Relaxed structures: P63/mmc Mg(0001) on Immm Ti3B4(001)

6 cells of Mg(0001) on 5 of Ti3B4(001), with [11-20] along [100]; the film is strained by −0.3% and −3.5% in the plane and +1.0% along its normal. The learned potential PET-MAD placed the film on the substrate, for up to three pairs of terminations. DFT then relaxed up to 6 Å on each side of the interface, with the rest of the substrate held and the rest of the film rigid, and the same atoms of each slab alone.

The interface (B40Mg30Ti30), relaxed in r2SCAN+rVV10:
100
Lattice="3.0333 0 0 0 16.2702 0 0 0 38.4" pbc="T T F"
Ti 3.031 1.63 6.876
Ti 3.031 4.884 6.876
Ti 3.031 8.138 6.876
Ti 3.031 11.392 6.876
Ti 3.031 14.646 6.876
B 1.515 0.001 7.534
B 1.515 3.255 7.534
B 1.515 6.509 7.534
B 1.515 9.763 7.534
B 1.515 13.017 7.534
B 3.031 0 8.466
B 3.031 3.255 8.466
B 3.031 6.508 8.466
B 3.031 9.763 8.466
B 3.031 13.017 8.466
Ti 1.515 1.627 9.336
Ti 1.515 4.882 9.336
Ti 1.515 8.136 9.336
Ti 1.515 11.39 9.336
Ti 1.515 14.644 9.336
B 3.032 0.001 10.234
B 3.032 3.255 10.234
B 3.032 6.509 10.234
B 3.032 9.763 10.234
B 3.032 13.017 10.234
B 1.515 0.001 11.148
B 1.515 3.255 11.148
B 1.515 6.509 11.148
B 1.515 9.763 11.148
B 1.515 13.017 11.148
Ti 0 1.627 11.865
Ti 0 4.881 11.865
Ti 0 8.135 11.865
Ti 0 11.389 11.865
Ti 0 14.643 11.865
Ti 1.517 0 13.639
Ti 1.517 3.254 13.639
Ti 1.517 6.508 13.639
Ti 1.517 9.762 13.639
Ti 1.517 13.016 13.639
B 3.033 8.134 14.344
B 3.033 1.624 14.376
B 0 4.878 14.357
B 3.031 11.39 14.351
B 3.032 14.648 14.374
B 1.516 1.623 15.299
B 1.516 4.879 15.278
B 1.515 8.134 15.264
B 1.514 11.388 15.271
B 1.514 14.65 15.297
Ti 3.031 0 16.201
Ti 3.033 3.254 16.185
Ti 3.033 6.508 16.158
Ti 3.03 9.757 16.153
Ti 3.028 13.016 16.178
B 1.517 4.895 17.046
B 1.514 8.135 17.022
B 1.51 11.367 17.032
B 1.515 1.627 17.082
B 1.511 14.645 17.081
B 0.001 4.908 17.933
B 3.031 8.137 17.904
B 3.026 11.357 17.919
B 3.031 1.638 17.961
B 3.027 14.63 17.969
Ti 1.517 6.539 18.646
Ti 1.511 9.737 18.646
Ti 1.504 12.963 18.648
Ti 1.515 3.291 18.682
Ti 1.514 0.004 18.753
Mg 0.042 5.123 20.77
Mg 3.006 8.158 20.788
Mg 3.022 11.208 20.76
Mg 3.005 14.077 20.796
Mg 2.995 2.232 20.964
Mg 1.48 16.225 21.681
Mg 1.356 6.944 23.403
Mg 1.398 12.417 23.428
Mg 2.844 9.684 23.631
Mg 2.8 4.298 23.724
Mg 1.297 1.678 23.854
Mg 2.92 15.075 23.895
Mg 2.853 2.519 26.295
Mg 1.336 5.231 26.295
Mg 2.853 7.943 26.295
Mg 1.336 10.655 26.295
Mg 2.853 13.366 26.295
Mg 1.336 16.078 26.295
Mg 1.336 1.572 28.911
Mg 2.853 4.284 28.911
Mg 1.336 6.995 28.911
Mg 2.853 9.707 28.911
Mg 1.336 12.419 28.911
Mg 2.853 15.13 28.911
Mg 2.853 2.519 31.55
Mg 1.336 5.231 31.55
Mg 2.853 7.943 31.55
Mg 1.336 10.655 31.55
Mg 2.853 13.366 31.55
Mg 1.336 16.078 31.55

The strained slab of P63/mmc Mg(0001) alone (Mg30), relaxed in r2SCAN+rVV10:
30
Lattice="3.0333 0 0 0 16.2702 0 0 0 24" pbc="T T F"
Mg 1.253 5.23 6.748
Mg 2.767 2.516 6.752
Mg 2.768 7.943 6.752
Mg 1.249 10.652 6.753
Mg 2.77 13.364 6.752
Mg 1.253 16.076 6.755
Mg 1.252 1.566 9.39
Mg 2.771 4.278 9.386
Mg 1.254 6.989 9.39
Mg 2.77 9.7 9.39
Mg 1.253 12.413 9.39
Mg 2.769 15.123 9.392
Mg 2.772 2.517 11.997
Mg 1.255 5.229 11.997
Mg 2.772 7.941 11.997
Mg 1.255 10.652 11.997
Mg 2.772 13.364 11.997
Mg 1.255 16.076 11.997
Mg 1.255 1.57 14.613
Mg 2.772 4.282 14.613
Mg 1.255 6.993 14.613
Mg 2.772 9.705 14.613
Mg 1.255 12.417 14.613
Mg 2.772 15.128 14.613
Mg 2.772 2.517 17.252
Mg 1.255 5.229 17.252
Mg 2.772 7.941 17.252
Mg 1.255 10.652 17.252
Mg 2.772 13.364 17.252
Mg 1.255 16.076 17.252
